Relaxed structures from a DFT study of P on S's site in free-standing monolayer GeS (puckered)

They can include metastable forms and reference structures, such as a clean host or a free molecule. Learned potentials proposed many of the starting structures, and made any amorphous part.

A slab (Ge50PS49, charge +2, net moment 1 μB), relaxed in r2SCAN+rVV10:
100
Lattice="17.6653 0 0 0 23.0312 0 0 0 19" pbc="T T F"
Ge 3.524 9.12 8.046
Ge 7.068 9.123 8.026
Ge 10.603 9.123 8.028
Ge 3.526 13.745 8.037
Ge 14.145 13.745 8.041
Ge 7.063 13.751 8.014
Ge 10.609 13.751 8.016
Ge 0.002 9.12 8.06
Ge 14.146 9.12 8.05
Ge 0.002 13.742 8.055
Ge 3.515 18.361 8.103
Ge 7.057 18.407 8.088
Ge 10.615 18.407 8.09
Ge 14.156 18.362 8.106
Ge 0.002 4.494 8.242
Ge 3.518 4.507 8.173
Ge 7.062 4.524 8.152
Ge 10.61 4.524 8.155
Ge 14.152 4.509 8.179
Ge 0.003 18.363 8.156
Ge 7.083 23.024 8.198
Ge 10.59 23.024 8.2
Ge 3.598 0.144 8.308
Ge 14.072 0.144 8.313
S 8.836 12.165 8.345
S 1.765 7.518 8.415
S 5.305 7.534 8.384
S 8.836 7.533 8.388
S 12.366 7.534 8.389
S 15.905 7.518 8.418
S 1.769 12.141 8.366
S 15.901 12.141 8.369
S 5.303 12.154 8.35
S 12.368 12.154 8.354
S 1.756 16.765 8.429
S 5.293 16.791 8.392
S 8.836 16.819 8.39
S 12.378 16.791 8.395
S 15.914 16.765 8.431
S 8.836 2.944 8.516
S 8.836 21.407 8.488
S 1.762 21.489 8.521
S 5.273 21.459 8.515
S 12.399 21.459 8.518
S 15.909 21.489 8.525
S 1.771 2.899 8.644
S 5.304 2.927 8.551
S 12.368 2.928 8.557
S 15.899 2.9 8.647
Ge 0.003 22.706 9.066
S 3.543 9.852 10.344
S 7.074 9.863 10.323
S 10.596 9.863 10.325
S 14.128 9.852 10.349
S 7.071 14.466 10.322
S 10.599 14.466 10.324
S 3.55 5.3 10.442
S 7.071 5.289 10.433
S 10.598 5.289 10.435
S 14.121 5.301 10.448
S 0.003 9.849 10.359
S 0.003 14.421 10.379
S 3.544 14.436 10.354
S 14.128 14.436 10.357
S 3.546 19.046 10.434
S 14.126 19.046 10.437
S 7.061 19.076 10.409
S 10.609 19.076 10.411
S 7.092 0.651 10.518
S 10.578 0.651 10.521
S 0.003 5.279 10.5
S 0.003 19.062 10.512
S 3.583 0.665 10.631
S 14.088 0.666 10.636
Ge 1.778 6.901 10.742
Ge 5.312 6.907 10.711
Ge 8.834 6.89 10.714
Ge 12.358 6.907 10.715
Ge 15.894 6.902 10.746
Ge 1.772 11.447 10.677
Ge 15.9 11.447 10.68
Ge 5.304 11.451 10.659
Ge 8.835 11.455 10.652
Ge 12.367 11.452 10.663
Ge 1.771 16.006 10.729
Ge 5.299 16.039 10.693
Ge 12.372 16.038 10.696
Ge 15.902 16.006 10.731
Ge 8.835 16.052 10.683
Ge 8.835 2.265 10.833
Ge 5.311 20.669 10.795
Ge 8.835 20.658 10.778
Ge 12.36 20.668 10.798
P 0.003 0.851 10.908
Ge 5.362 2.272 10.877
Ge 12.309 2.272 10.883
Ge 1.812 20.578 10.907
Ge 15.86 20.579 10.91
Ge 1.915 2.376 10.984
Ge 15.757 2.377 10.986

A slab (Ge50PS49, charge +2, net moment 1 μB), relaxed in r2SCAN+rVV10:
100
Lattice="17.6653 0 0 0 23.0312 0 0 0 19" pbc="T T F"
Ge 17.63 22.972 7.778
Ge 3.649 0.037 7.938
S 1.802 21.412 7.942
Ge 14.034 0.01 7.999
S 15.833 21.38 8.033
Ge 17.657 18.303 8.125
Ge 7.122 23.009 8.075
Ge 10.569 23 8.106
Ge 14.131 18.357 8.234
Ge 7.04 18.346 8.266
Ge 10.588 18.32 8.251
Ge 3.498 18.403 8.261
S 5.342 21.404 8.323
Ge 3.498 4.591 8.437
Ge 7.065 4.636 8.387
Ge 10.645 4.63 8.401
S 8.836 21.38 8.444
S 12.326 21.39 8.377
Ge -0.001 4.536 8.475
Ge 14.22 4.54 8.484
Ge 0.002 13.731 8.51
Ge 3.525 13.74 8.522
Ge 14.14 13.744 8.515
Ge 7.047 13.757 8.531
Ge 10.602 13.76 8.529
S 5.295 2.999 8.591
S 8.853 3.035 8.585
S 12.404 2.983 8.63
Ge 0.002 9.148 8.584
Ge 10.619 9.144 8.588
Ge 14.154 9.149 8.587
Ge 3.525 9.157 8.58
Ge 7.07 9.155 8.584
S 1.761 2.933 8.672
S 15.96 2.879 8.746
S 1.757 16.808 8.676
S 5.232 16.828 8.736
S 8.807 16.758 8.685
S 12.384 16.778 8.698
S 15.907 16.793 8.673
S 1.769 7.546 8.887
S 12.385 7.544 8.887
S 15.906 7.542 8.902
S 5.304 7.556 8.872
S 8.844 7.552 8.883
S 1.767 12.149 8.891
S 5.296 12.163 8.913
S 8.827 12.192 8.92
S 12.363 12.176 8.911
S 15.899 12.153 8.891
P 0.066 0.304 10.155
Ge 1.632 21.03 10.21
S 3.566 0.462 10.309
Ge 15.911 20.982 10.349
S 14.12 0.469 10.38
S 7.093 0.63 10.407
S 10.592 0.624 10.436
S 17.662 19.395 10.355
S 7.018 19.192 10.51
S 10.6 19.157 10.501
S 14.2 19.301 10.478
S 3.391 19.437 10.509
S 7.067 5.158 10.74
Ge 12.341 20.812 10.732
Ge 5.308 20.904 10.695
Ge 5.276 2.123 10.824
Ge 8.843 2.22 10.844
S 14.158 5.147 10.805
S 0.017 5.153 10.796
S 3.539 5.161 10.767
S 10.621 5.158 10.751
S -0.002 14.545 10.786
S 3.505 14.558 10.799
S 7.038 14.589 10.803
S 10.599 14.59 10.799
S 14.147 14.565 10.789
Ge 8.824 20.755 10.784
Ge 1.766 1.92 10.866
Ge 15.963 1.861 10.947
Ge 12.405 2.124 10.871
S 0.002 9.848 10.894
S 3.535 9.845 10.893
S 7.072 9.849 10.892
S 10.603 9.855 10.892
S 14.135 9.854 10.895
Ge 1.744 16.167 11.032
Ge 8.817 16.193 11.029
Ge 12.384 16.183 11.039
Ge 15.914 16.167 11.029
Ge 5.299 6.754 11.148
Ge 5.256 16.18 11.069
Ge 8.842 6.733 11.154
Ge 12.393 6.744 11.165
Ge 15.923 6.749 11.183
Ge 1.774 6.756 11.167
Ge 5.295 11.446 11.219
Ge 8.833 11.448 11.222
Ge 1.767 11.452 11.207
Ge 12.374 11.454 11.217
Ge 15.907 11.456 11.207

A slab (Ge50PS49, charge +2, net moment 3 μB), relaxed in r2SCAN+rVV10:
100
Lattice="17.6653 0 0 0 23.0312 0 0 0 19" pbc="T T F"
Ge 0.003 22.938 8.076
Ge 3.588 23.017 8.1
Ge 7.089 22.971 8.129
Ge 10.59 22.98 8.126
Ge 14.073 22.995 8.058
Ge 0.061 4.575 8.195
Ge 3.532 4.574 8.232
Ge 7.046 4.591 8.198
Ge 10.565 4.614 8.167
Ge 14.102 4.626 8.163
Ge 10.608 18.343 8.23
Ge 3.522 18.383 8.243
Ge 7.063 18.353 8.236
Ge 14.135 18.358 8.228
Ge 17.661 18.355 8.197
Ge 0 9.15 8.287
Ge 3.514 9.16 8.288
Ge 7.057 9.173 8.28
Ge 10.609 9.165 8.284
Ge 14.146 9.157 8.283
Ge 0 13.758 8.301
Ge 3.522 13.761 8.305
Ge 7.056 13.756 8.309
Ge 10.607 13.758 8.302
Ge 14.142 13.76 8.298
S 1.785 21.385 8.314
S 15.87 21.4 8.315
S 12.343 3.003 8.418
S 15.896 2.969 8.364
S 1.781 2.947 8.537
S 5.302 2.975 8.507
S 8.818 2.998 8.477
S 5.319 21.381 8.456
S 8.846 21.378 8.492
S 12.36 21.387 8.471
S 1.76 7.537 8.601
S 15.902 7.536 8.593
S 5.297 7.57 8.583
S 8.828 7.579 8.587
S 12.371 7.551 8.581
S 1.766 12.157 8.629
S 5.294 12.166 8.642
S 8.83 12.173 8.643
S 12.368 12.164 8.631
S 15.901 12.157 8.623
S 1.76 16.794 8.606
S 5.283 16.792 8.622
S 8.831 16.769 8.605
S 12.375 16.763 8.598
S 15.907 16.779 8.593
P 0.069 0.552 10.405
S 3.573 0.601 10.432
S 7.09 0.656 10.434
S 10.605 0.696 10.422
S 14.097 0.685 10.415
Ge 15.937 2.059 10.487
S 3.541 5.234 10.545
S 7.061 5.249 10.52
S 10.592 5.233 10.5
S 14.139 5.173 10.495
S 17.652 5.161 10.513
S 7.065 19.13 10.517
S 10.61 19.111 10.517
S 3.5 19.194 10.533
S 14.159 19.153 10.517
S 17.655 19.23 10.485
S 3.528 9.835 10.603
S 10.603 9.843 10.595
S 14.134 9.835 10.595
S 17.663 9.834 10.598
S 7.065 9.851 10.594
S 0.001 14.475 10.609
S 3.524 14.486 10.611
S 7.059 14.493 10.608
S 10.603 14.488 10.604
S 14.141 14.48 10.606
Ge 1.74 20.826 10.639
Ge 12.329 2.337 10.723
Ge 15.895 20.817 10.653
Ge 1.827 2.185 10.84
Ge 5.309 2.22 10.8
Ge 8.828 2.268 10.775
Ge 8.844 20.71 10.815
Ge 12.367 20.72 10.808
Ge 5.31 20.759 10.793
Ge 1.747 6.795 10.893
Ge 5.294 6.844 10.882
Ge 8.831 6.827 10.878
Ge 12.381 6.801 10.87
Ge 15.901 6.782 10.877
Ge 1.757 11.439 10.934
Ge 5.286 11.435 10.942
Ge 8.837 11.434 10.94
Ge 12.378 11.44 10.933
Ge 15.901 11.441 10.928
Ge 1.754 16.084 10.925
Ge 5.284 16.085 10.932
Ge 8.835 16.078 10.919
Ge 12.381 16.084 10.916
Ge 15.907 16.081 10.916

A slab (Ge50PS49, charge +2, net moment 1 μB), relaxed in r2SCAN+rVV10:
100
Lattice="17.6653 0 0 0 23.0312 0 0 0 19" pbc="T T F"
Ge 7.066 9.124 8.048
Ge 10.601 9.124 8.049
Ge 3.524 13.738 8.042
Ge 7.061 13.744 8.019
Ge 10.606 13.744 8.02
Ge 14.143 13.737 8.043
Ge 0.001 9.12 8.081
Ge 3.522 9.12 8.069
Ge 14.144 9.12 8.07
Ge 0.001 13.734 8.059
Ge 0.001 18.358 8.136
Ge 3.513 18.358 8.087
Ge 7.054 18.402 8.073
Ge 10.613 18.402 8.073
Ge 14.154 18.358 8.087
Ge 7.08 -0.002 8.186
Ge 10.586 -0.002 8.187
Ge 3.518 4.517 8.184
Ge 7.06 4.531 8.162
Ge 10.608 4.531 8.163
Ge 14.149 4.517 8.186
Ge 3.597 0.148 8.294
Ge 14.07 0.148 8.296
Ge 0 4.502 8.25
S 1.763 7.518 8.437
S 5.303 7.535 8.407
S 8.834 7.534 8.408
S 12.363 7.535 8.408
S 15.904 7.518 8.438
S 1.767 12.136 8.379
S 5.301 12.149 8.364
S 12.366 12.149 8.365
S 15.9 12.136 8.379
S 8.833 12.16 8.358
S 1.754 16.761 8.417
S 5.291 16.788 8.382
S 8.833 16.816 8.379
S 12.376 16.788 8.382
S 15.913 16.761 8.417
S 8.834 2.949 8.516
S 8.833 21.41 8.471
S 1.761 21.49 8.5
S 5.271 21.462 8.497
S 12.396 21.462 8.498
S 15.906 21.49 8.501
S 1.77 2.906 8.644
S 5.302 2.932 8.554
S 12.365 2.932 8.555
S 15.896 2.906 8.645
Ge 0.001 22.709 9.04
S 7.072 9.865 10.345
S 10.594 9.865 10.345
S 7.069 14.471 10.323
S 10.597 14.471 10.323
S 7.07 5.285 10.447
S 10.597 5.284 10.448
S 0.001 9.85 10.38
S 3.541 9.853 10.367
S 14.126 9.853 10.368
S 0.001 14.425 10.378
S 3.541 14.44 10.355
S 14.126 14.44 10.355
S 3.542 19.048 10.416
S 14.124 19.048 10.416
S 7.059 19.078 10.391
S 10.608 19.077 10.391
S 7.09 0.647 10.509
S 10.576 0.647 10.51
S 0.001 5.274 10.513
S 3.548 5.296 10.458
S 14.119 5.296 10.459
S 0.001 19.065 10.489
S 3.58 0.661 10.62
S 14.086 0.66 10.622
Ge 5.311 6.902 10.732
Ge 8.833 6.885 10.732
Ge 12.356 6.902 10.733
Ge 1.769 11.45 10.693
Ge 5.302 11.455 10.676
Ge 8.833 11.459 10.667
Ge 12.365 11.455 10.677
Ge 15.898 11.45 10.693
Ge 1.768 16.013 10.721
Ge 5.296 16.045 10.686
Ge 12.371 16.045 10.686
Ge 15.899 16.013 10.721
Ge 8.833 16.058 10.675
Ge 8.833 2.26 10.83
Ge 1.776 6.896 10.763
Ge 15.891 6.896 10.764
Ge 5.308 20.67 10.777
Ge 8.833 20.659 10.76
Ge 12.358 20.669 10.777
P 0.001 0.847 10.886
Ge 5.359 2.266 10.876
Ge 12.308 2.265 10.877
Ge 1.808 20.582 10.885
Ge 15.859 20.582 10.885
Ge 1.912 2.37 10.979
Ge 15.755 2.369 10.981

A slab (Ge50PS49, charge +1), relaxed in r2SCAN+rVV10:
100
Lattice="17.6653 0 0 0 23.0312 0 0 0 19" pbc="T T F"
Ge 0.056 22.749 7.777
Ge 0.025 18.277 8.144
Ge 14.178 22.972 8.073
Ge 3.56 18.315 8.193
Ge 7.09 18.323 8.2
Ge 10.619 18.331 8.195
Ge 14.15 18.311 8.189
Ge 3.595 22.979 8.181
Ge 7.101 23.009 8.187
Ge 10.633 23.006 8.164
Ge 10.588 4.628 8.318
Ge 13.992 4.796 8.283
Ge 0.008 13.714 8.294
Ge 3.536 13.708 8.304
Ge 7.045 13.716 8.304
Ge 10.573 13.709 8.302
Ge 14.123 13.728 8.292
S 1.858 21.296 8.339
S 15.928 21.3 8.342
S 15.784 3.218 8.435
Ge 0.021 4.617 8.446
Ge 7.154 4.671 8.405
Ge 7.006 9.049 8.368
Ge 3.49 9.083 8.396
Ge 10.563 9.219 8.373
Ge 14.113 9.202 8.373
Ge 17.632 9.176 8.4
S 12.405 21.388 8.427
S 12.358 3.039 8.542
S 1.798 16.705 8.526
S 8.856 16.727 8.546
S 15.911 16.702 8.521
S 5.349 21.381 8.479
S 8.858 21.404 8.471
S 8.846 2.999 8.61
Ge 3.696 4.948 8.567
S 1.77 12.101 8.638
S 8.796 12.096 8.629
S 12.351 12.119 8.633
S 15.892 12.128 8.639
S 5.319 16.726 8.554
S 12.378 16.728 8.558
S 5.265 3.171 8.666
S 5.189 7.33 8.685
S 8.82 7.551 8.69
S 12.324 7.627 8.686
S 15.874 7.564 8.692
S 5.293 12.102 8.651
S 1.709 7.542 8.769
S 1.325 2.578 8.938
P 0.138 1.03 9.859
S 14.225 0.648 10.37
S 0.034 19.06 10.423
S 3.66 0.555 10.548
S 10.66 0.628 10.483
S 7.105 0.669 10.506
S 3.542 19.097 10.488
S 7.102 19.071 10.486
S 10.64 19.11 10.476
S 14.187 19.108 10.476
S 14.069 5.307 10.634
S 7.005 9.752 10.644
S 10.591 14.44 10.593
S 0.011 14.453 10.583
S 3.541 14.454 10.591
S 7.07 14.464 10.593
S 14.134 14.459 10.585
Ge 15.885 2.353 10.666
S 10.597 5.266 10.651
S 17.6 5.256 10.748
S 3.524 9.81 10.676
S 10.567 9.877 10.683
S 14.115 9.882 10.679
S 17.635 9.874 10.694
Ge 1.767 20.696 10.667
Ge 12.413 20.719 10.749
Ge 15.971 20.701 10.666
Ge 12.436 2.219 10.805
S 7.092 5.244 10.75
Ge 15.91 16.07 10.847
Ge 5.34 20.674 10.795
Ge 8.861 20.694 10.783
Ge 5.349 2.231 10.923
Ge 8.902 2.226 10.883
S 3.458 5.22 10.865
Ge 8.762 11.426 10.936
Ge 1.779 16.07 10.853
Ge 5.306 16.072 10.872
Ge 8.839 16.074 10.865
Ge 12.36 16.06 10.872
Ge 8.864 6.878 11.015
Ge 12.323 6.909 10.99
Ge 15.829 6.895 11.002
Ge 5.287 11.421 10.955
Ge 1.766 11.457 10.952
Ge 12.346 11.5 10.955
Ge 15.875 11.506 10.964
Ge 5.309 6.823 11.056
Ge 1.67 6.891 11.086
Ge 1.893 1.96 11.223

A slab (Ge50PS49, charge +1), relaxed in r2SCAN+rVV10:
100
Lattice="17.6653 0 0 0 23.0312 0 0 0 19" pbc="T T F"
Ge 0.001 13.728 8.044
Ge 3.529 13.735 8.031
Ge 14.138 13.735 8.031
Ge 7.064 13.751 8.015
Ge 10.603 13.751 8.015
Ge 0.001 9.11 8.083
Ge 3.527 9.114 8.075
Ge 7.071 9.126 8.059
Ge 10.596 9.126 8.059
Ge 14.14 9.114 8.075
Ge 0.001 18.362 8.118
Ge 3.519 18.363 8.073
Ge 7.058 18.415 8.066
Ge 10.608 18.415 8.066
Ge 14.148 18.362 8.072
Ge 7.085 0.008 8.195
Ge 10.581 0.008 8.195
Ge 3.521 4.514 8.201
Ge 7.062 4.54 8.186
Ge 10.605 4.54 8.186
Ge 14.146 4.514 8.202
Ge 3.603 0.147 8.301
Ge 14.063 0.147 8.301
Ge 0.001 4.494 8.264
S 5.301 12.142 8.34
S 12.366 12.142 8.34
S 8.833 12.154 8.335
S 5.29 16.788 8.346
S 8.833 16.813 8.344
S 12.377 16.788 8.347
S 1.763 7.506 8.434
S 5.304 7.523 8.403
S 8.833 7.519 8.402
S 12.363 7.523 8.403
S 15.904 7.506 8.434
S 1.767 12.129 8.353
S 15.9 12.129 8.354
S 1.754 16.764 8.381
S 15.913 16.764 8.381
S 8.833 2.943 8.516
S 8.833 21.405 8.455
S 1.76 21.49 8.482
S 5.271 21.458 8.481
S 12.395 21.459 8.481
S 15.907 21.49 8.483
S 5.301 2.924 8.556
S 12.366 2.924 8.557
S 1.77 2.9 8.657
S 15.897 2.9 8.657
Ge 0.001 22.721 9.003
S 3.538 14.442 10.34
S 14.128 14.442 10.341
S 7.067 14.472 10.319
S 10.599 14.472 10.319
S 0.001 9.847 10.374
S 3.539 9.849 10.366
S 14.127 9.85 10.366
S 7.072 9.859 10.353
S 10.595 9.859 10.353
S 0.001 14.428 10.358
S 3.538 19.046 10.402
S 14.128 19.045 10.402
S 7.057 19.068 10.388
S 10.609 19.068 10.388
S 7.09 0.636 10.52
S 10.576 0.636 10.52
S 0.001 5.268 10.519
S 3.546 5.289 10.469
S 7.068 5.276 10.469
S 10.598 5.276 10.469
S 14.121 5.288 10.47
S 0.001 19.062 10.471
S 3.581 0.647 10.625
S 14.086 0.647 10.625
Ge 8.833 11.471 10.648
Ge 8.833 16.074 10.644
Ge 5.314 6.906 10.726
Ge 8.834 6.895 10.728
Ge 12.353 6.906 10.726
Ge 1.771 11.452 10.667
Ge 5.305 11.462 10.654
Ge 12.361 11.462 10.654
Ge 15.896 11.452 10.668
Ge 1.769 16.017 10.684
Ge 15.898 16.017 10.684
Ge 5.298 16.055 10.652
Ge 12.369 16.054 10.652
Ge 8.833 20.662 10.742
Ge 8.833 2.264 10.826
Ge 1.777 6.894 10.756
Ge 15.889 6.894 10.756
Ge 5.312 20.669 10.757
Ge 12.355 20.669 10.757
P 0.001 0.837 10.867
Ge 5.363 2.263 10.872
Ge 12.304 2.263 10.873
Ge 1.808 20.582 10.857
Ge 15.859 20.582 10.857
Ge 1.911 2.352 10.985
Ge 15.756 2.351 10.985

A slab (Ge50PS49, charge +1), relaxed in r2SCAN+rVV10:
100
Lattice="17.6653 0 0 0 23.0312 0 0 0 19" pbc="T T F"
Ge 0.112 4.619 8.028
S 15.886 3.01 8.142
Ge 3.608 4.595 8.082
Ge 7.061 4.58 8.124
Ge 10.522 4.613 8.089
Ge 14.041 4.665 8.055
Ge 14.103 22.881 8.098
Ge 0.005 9.155 8.236
Ge 3.519 9.18 8.241
Ge 7.07 9.217 8.229
Ge 10.618 9.18 8.239
Ge 14.147 9.156 8.238
Ge 0.023 22.992 8.223
Ge 3.542 22.962 8.235
Ge 7.064 22.951 8.216
Ge 10.592 22.963 8.194
S 1.824 2.973 8.318
S 12.326 3.004 8.318
Ge 0.004 13.759 8.306
Ge 3.533 13.762 8.311
Ge 7.066 13.756 8.31
Ge 10.606 13.758 8.307
Ge 14.139 13.757 8.301
Ge 14.132 18.349 8.311
Ge 0.005 18.369 8.332
Ge 7.069 18.382 8.331
Ge 10.605 18.357 8.32
S 5.322 2.955 8.435
S 8.816 2.964 8.425
Ge 3.524 18.388 8.353
S 1.758 7.532 8.509
S 12.385 7.535 8.506
S 15.909 7.525 8.504
S 5.305 7.593 8.482
S 8.836 7.587 8.485
S 15.899 21.391 8.536
S 1.769 12.15 8.603
S 5.296 12.145 8.603
S 8.839 12.146 8.6
S 12.374 12.147 8.597
S 15.905 12.147 8.595
S 8.833 16.77 8.644
S 12.369 16.751 8.629
S 15.908 16.765 8.632
S 5.292 21.355 8.593
S 8.847 21.365 8.576
S 12.369 21.359 8.578
S 1.766 16.775 8.655
S 5.293 16.789 8.65
S 1.744 21.404 8.653
Ge 15.993 1.998 10.139
S 14.126 0.826 10.432
S 14.156 5.126 10.388
S 17.656 5.089 10.36
S 3.557 5.232 10.407
S 10.59 5.235 10.419
S 7.069 5.267 10.437
S 3.542 0.734 10.503
S 7.077 0.689 10.493
S 10.63 0.747 10.459
S 0.001 9.802 10.547
S 14.144 9.799 10.549
Ge 12.294 2.464 10.644
S 3.526 9.803 10.561
S 7.07 9.819 10.558
S 10.614 9.805 10.557
S 0.001 14.437 10.619
S 3.535 14.444 10.623
S 7.066 14.441 10.619
S 10.603 14.436 10.618
S 14.139 14.437 10.614
S 7.076 19.111 10.633
S 10.611 19.089 10.624
S 14.139 19.078 10.611
S 17.646 19.107 10.637
P 0.073 0.733 10.663
Ge 1.829 2.392 10.651
S 3.529 19.099 10.658
Ge 5.325 2.321 10.768
Ge 8.818 2.32 10.751
Ge 15.923 6.734 10.76
Ge 1.753 6.752 10.781
Ge 12.388 6.782 10.784
Ge 5.301 6.865 10.772
Ge 8.83 6.864 10.775
Ge 1.762 11.412 10.893
Ge 5.294 11.415 10.896
Ge 8.844 11.418 10.893
Ge 12.381 11.412 10.888
Ge 15.905 11.41 10.885
Ge 5.301 16.048 10.947
Ge 8.836 16.042 10.943
Ge 12.371 16.038 10.932
Ge 15.902 16.04 10.937
Ge 5.304 20.718 10.918
Ge 8.847 20.716 10.902
Ge 12.376 20.673 10.911
Ge 15.881 20.71 10.882
Ge 1.765 16.04 10.951
Ge 1.76 20.687 10.972

A slab (Ge50PS49, charge +1, net moment 2 μB), relaxed in r2SCAN+rVV10:
100
Lattice="17.6653 0 0 0 23.0312 0 0 0 19" pbc="T T F"
Ge 0.002 22.956 8.063
Ge 3.598 23.009 8.086
Ge 7.097 22.978 8.116
Ge 10.583 22.988 8.118
Ge 14.073 22.991 8.058
Ge 0.059 4.561 8.211
Ge 3.531 4.566 8.247
Ge 7.05 4.609 8.218
Ge 10.564 4.626 8.187
Ge 14.107 4.614 8.18
Ge 10.603 18.342 8.211
Ge 3.53 18.38 8.225
Ge 7.07 18.358 8.217
Ge 14.13 18.352 8.207
Ge 17.663 18.352 8.181
Ge 0.002 9.143 8.317
Ge 3.518 9.157 8.317
Ge 7.06 9.183 8.304
Ge 10.607 9.17 8.31
Ge 14.145 9.151 8.312
Ge 0.003 13.746 8.311
Ge 3.527 13.755 8.316
Ge 7.058 13.764 8.319
Ge 10.605 13.763 8.313
Ge 14.14 13.75 8.308
S 1.783 21.39 8.294
S 15.872 21.4 8.305
S 12.346 2.999 8.417
S 15.898 2.962 8.375
S 5.324 21.369 8.418
S 12.36 21.383 8.442
S 1.78 2.935 8.536
S 5.302 2.972 8.495
S 8.82 2.996 8.462
S 8.849 21.366 8.453
S 1.759 7.531 8.621
S 12.376 7.544 8.596
S 15.904 7.53 8.614
S 5.295 7.563 8.593
S 8.83 7.57 8.588
S 1.765 12.149 8.639
S 15.905 12.148 8.633
S 5.291 12.156 8.64
S 8.831 12.163 8.633
S 12.372 12.155 8.633
S 8.834 16.75 8.562
S 1.759 16.792 8.58
S 5.28 16.783 8.588
S 12.38 16.752 8.566
S 15.91 16.776 8.569
P 0.072 0.52 10.408
S 3.579 0.581 10.416
S 7.091 0.64 10.424
S 10.605 0.681 10.418
S 14.098 0.669 10.412
Ge 15.946 2.035 10.501
S 17.654 5.146 10.527
S 7.063 5.236 10.544
S 10.594 5.221 10.522
S 14.141 5.161 10.51
S 7.068 19.115 10.5
S 10.611 19.097 10.498
S 3.501 19.197 10.511
S 14.159 19.151 10.49
S 17.657 19.227 10.462
S 3.541 5.219 10.557
S -0.001 9.829 10.622
S 3.528 9.831 10.626
S 7.065 9.844 10.619
S 10.604 9.839 10.619
S 14.137 9.831 10.618
S 0.002 14.484 10.607
S 3.522 14.493 10.613
S 7.059 14.494 10.615
S 10.605 14.488 10.61
S 14.145 14.486 10.605
Ge 1.744 20.824 10.61
Ge 15.892 20.811 10.635
Ge 12.324 2.321 10.714
Ge 1.828 2.151 10.831
Ge 5.315 2.212 10.782
Ge 8.825 2.269 10.756
Ge 8.844 20.714 10.779
Ge 12.357 20.715 10.774
Ge 5.326 20.762 10.754
Ge 1.752 6.777 10.904
Ge 5.3 6.84 10.886
Ge 8.831 6.837 10.879
Ge 12.377 6.792 10.879
Ge 15.901 6.764 10.888
Ge 1.763 11.436 10.942
Ge 5.294 11.444 10.942
Ge 12.372 11.444 10.934
Ge 15.9 11.437 10.936
Ge 8.835 11.451 10.934
Ge 1.76 16.094 10.9
Ge 5.292 16.103 10.904
Ge 8.835 16.103 10.885
Ge 12.374 16.095 10.888
Ge 15.905 16.09 10.892

A slab (Ge50PS49, net moment 1 μB), relaxed in r2SCAN+rVV10:
100
Lattice="17.6653 0 0 0 23.0312 0 0 0 19" pbc="T T F"
Ge 7.068 18.322 8.119
Ge 10.599 18.322 8.123
Ge 0 18.355 8.125
Ge 3.538 18.351 8.143
Ge 14.129 18.352 8.149
Ge 0 22.889 8.076
Ge 3.581 23.007 8.059
Ge 7.086 22.979 8.069
Ge 10.583 22.979 8.073
Ge 14.084 23.005 8.062
Ge 7.055 4.603 8.237
Ge 10.612 4.603 8.238
S 15.867 21.349 8.244
S 1.8 21.35 8.241
Ge 0 4.545 8.311
Ge 3.505 4.576 8.279
Ge 14.161 4.576 8.282
Ge 0 9.152 8.343
Ge 3.522 9.16 8.335
Ge 7.063 9.173 8.323
Ge 10.603 9.174 8.324
Ge 14.145 9.16 8.336
Ge 0 13.743 8.278
Ge 3.526 13.746 8.274
Ge 14.141 13.747 8.278
Ge 7.061 13.751 8.271
Ge 10.606 13.751 8.273
S 5.319 21.365 8.344
S 8.834 21.355 8.365
S 12.347 21.364 8.35
S 5.295 2.979 8.493
S 8.833 2.995 8.469
S 12.371 2.979 8.496
S 5.29 16.738 8.487
S 8.834 16.718 8.469
S 12.377 16.739 8.492
S 1.759 16.767 8.496
S 15.907 16.767 8.499
S 1.765 2.953 8.586
S 15.901 2.953 8.589
S 1.763 7.548 8.65
S 5.298 7.565 8.623
S 8.833 7.569 8.617
S 12.369 7.566 8.624
S 1.763 12.146 8.619
S 15.903 12.146 8.62
S 5.292 12.151 8.612
S 8.834 12.156 8.607
S 12.374 12.151 8.614
S 15.903 7.549 8.651
P 0 0.535 10.333
S 3.575 0.548 10.385
S 14.091 0.549 10.388
S 7.083 0.61 10.381
S 10.583 0.611 10.385
S 3.522 19.139 10.416
S 7.068 19.078 10.393
S 10.599 19.078 10.397
S 14.145 19.139 10.422
S 0.001 19.194 10.393
S 0 5.208 10.618
S 3.541 5.223 10.59
S 7.066 5.22 10.562
S 10.6 5.221 10.563
S 14.125 5.224 10.593
S 0.001 9.86 10.642
S 3.533 9.861 10.636
S 7.066 9.869 10.626
S 10.6 9.869 10.627
S 14.134 9.862 10.637
S 0.001 14.503 10.561
S 3.525 14.507 10.557
S 7.062 14.5 10.555
S 10.604 14.5 10.557
S 14.142 14.506 10.561
Ge 1.761 20.804 10.565
Ge 15.909 20.805 10.568
Ge 8.833 2.216 10.739
Ge 5.319 20.714 10.668
Ge 8.833 20.685 10.678
Ge 12.348 20.714 10.674
Ge 1.781 2.081 10.845
Ge 15.884 2.082 10.849
Ge 5.299 2.174 10.757
Ge 12.367 2.175 10.76
Ge 1.763 16.12 10.817
Ge 5.297 16.119 10.81
Ge 8.833 16.116 10.798
Ge 12.37 16.119 10.815
Ge 15.905 16.12 10.82
Ge 1.768 6.811 10.94
Ge 5.304 6.825 10.911
Ge 8.833 6.819 10.903
Ge 12.362 6.826 10.913
Ge 15.898 6.812 10.941
Ge 1.767 11.47 10.928
Ge 5.298 11.475 10.92
Ge 8.833 11.48 10.915
Ge 12.369 11.475 10.922
Ge 15.9 11.47 10.929
